Relaxed structures from a DFT study of an O vacancy holding one H in amorphous In-Ga-Sn-Zn oxide (In:Ga:Sn:Zn = 2:1:1:2)

They can include metastable forms and reference structures, such as a clean host or a free molecule. Learned potentials proposed many of the starting structures, and made any amorphous part.

A periodic cell (Ga10HIn20O84Sn10Zn20, charge +1), relaxed in HSE06:
145
Lattice="12.1761 0 0 0 12.1761 0 0 0 12.1761" pbc="T T T"
O 8.866 12.089 0.063
O 0.386 0.315 0.31
Zn 3.219 5.121 0.267
In 9.954 2.318 0.413
Ga 6.593 3.679 0.415
O 4.763 3.71 0.489
O 3.158 11.698 0.69
O 7.587 2.21 0.945
O 1.578 7.919 0.918
Zn 9.776 10.576 0.934
O 2.271 2.298 1.012
In 7.1 0.089 1.139
Ga 6.05 6.638 1.178
Zn 0.691 3.466 1.344
O 1.531 5.16 1.29
O 7.174 5.191 1.377
In 9.429 5.858 1.443
O 4.236 6.421 1.418
Zn 3.497 8.267 1.37
O 11.132 7.097 1.541
Zn 12.164 9.13 1.536
O 6.662 8.327 1.611
Ga 3.848 2.82 1.788
O 5.501 11.013 1.889
O 10.311 1.137 2.043
O 9.783 3.868 1.975
Sn 0.705 6.6 2.351
In 0.103 0.523 2.483
O 4.646 1.361 2.522
O 8.385 10.712 2.458
O 11.52 10.741 2.459
O 3.189 9.632 2.747
Sn 3.723 11.643 2.669
Zn 8.171 2.802 2.759
Zn 8.255 8.646 2.8
O 0.351 2.653 3.155
O 8.599 6.717 3.167
O 7.111 0.674 3.276
O 3.422 3.804 3.268
Zn 3.978 5.645 3.385
O 2.115 0.46 3.51
O 6.475 3.456 3.513
O 0.532 8.428 3.474
In 9.298 0.218 3.666
O 2.337 6.652 3.714
In 6.54 10.833 3.81
O 11.826 5.599 3.876
In 10.814 3.586 4.011
O 5.601 6.558 3.96
In 7.236 5.326 4.121
O 9.896 8.835 4.163
Sn 5.675 1.774 4.278
O 9.178 2.228 4.366
In 2.134 2.585 4.392
Sn 2.381 8.688 4.381
In 11.729 10.164 4.446
O 4.668 11.628 4.495
O 11.247 0.164 4.573
O 7.075 9.018 4.636
O 9.255 4.81 4.842
In 10.077 6.756 4.801
O 1.575 10.361 5.149
Ga 5.724 7.888 5.242
O 8.297 11.349 5.242
O 3.954 1.861 5.412
O 4.086 8.64 5.404
In 1.071 5.897 5.461
In 2.804 11.963 5.681
O 1.548 3.967 5.817
Sn 8.9 9.472 5.802
O 6.828 1.788 5.953
Ga 11.364 1.219 6.13
In 8.413 3.286 6.122
O 6.962 4.829 6.14
O 1.7 7.724 6.111
O 11.032 3.049 6.173
O 1.056 1.082 6.419
O 10.879 9.806 6.37
O 11.403 6.559 6.496
O 8.795 7.566 6.484
O 4.095 5.622 6.59
Zn 3.498 7.506 7.03
In 7.836 0.073 7.136
O 6.025 7.551 7.059
Zn 0.066 8.249 7.075
Zn 4.984 1.867 7.225
Zn 2.956 4.189 7.213
O 10.167 0.403 7.319
O 8.047 10.015 7.537
O 5.769 0.088 7.574
Zn 0.064 4.102 7.598
Sn 5.806 5.453 7.65
O 2.904 11.818 7.723
O 3.236 2.498 8.132
O 8.582 2.797 8.122
Zn 10.222 6.4 8.115
O 1.605 5.308 8.169
Sn 7.684 8.116 8.234
In 11.208 10.919 8.173
O 5.753 3.49 8.297
Sn 1.705 1.161 8.421
O 0.394 9.362 8.493
O 3.415 8.53 8.638
O 7.35 6.163 8.787
O 0.236 2.542 8.857
O 10.78 4.748 8.925
Zn 10.356 2.787 8.987
In 2.268 10.218 8.979
O 9.496 7.88 9.135
O 7.699 0.485 9.326
O 4.452 5.951 9.278
O 0.681 11.832 9.307
Sn 7.126 2.58 9.473
In 5.643 11.86 9.54
Ga 2.56 5.837 9.651
O 6.542 8.97 9.755
In 4.758 7.851 10.022
O 10.282 11.062 9.989
Zn 3.927 2.811 10.058
O 3.883 11.086 10.216
O 5.517 1.696 10.334
O 2.313 1.568 10.444
Ga 9.127 0.169 10.457
O 9.595 1.978 10.594
Zn 0.999 3.161 10.594
Zn 7.737 5.83 10.638
O 2.674 4.27 10.725
O 11.948 6.967 10.742
Zn 11.11 5.203 10.841
O 7.288 3.941 10.9
O 1.6 9.476 10.942
In 10.28 8.162 11.063
Zn 11.997 11.191 11.084
Ga 1.438 7.553 11.188
O 6.325 6.987 11.501
O 9.434 6.081 11.556
O 6.282 11.046 11.598
H 2.02 9.799 11.741
Sn 6.823 9.003 11.849
O 11.718 3.539 11.876
Ga 4.433 10.763 11.93
O 4.549 8.917 11.956
Ga 2.072 0.837 12.088
O 8.732 9.04 12.14
O 11.266 9.7 12.121
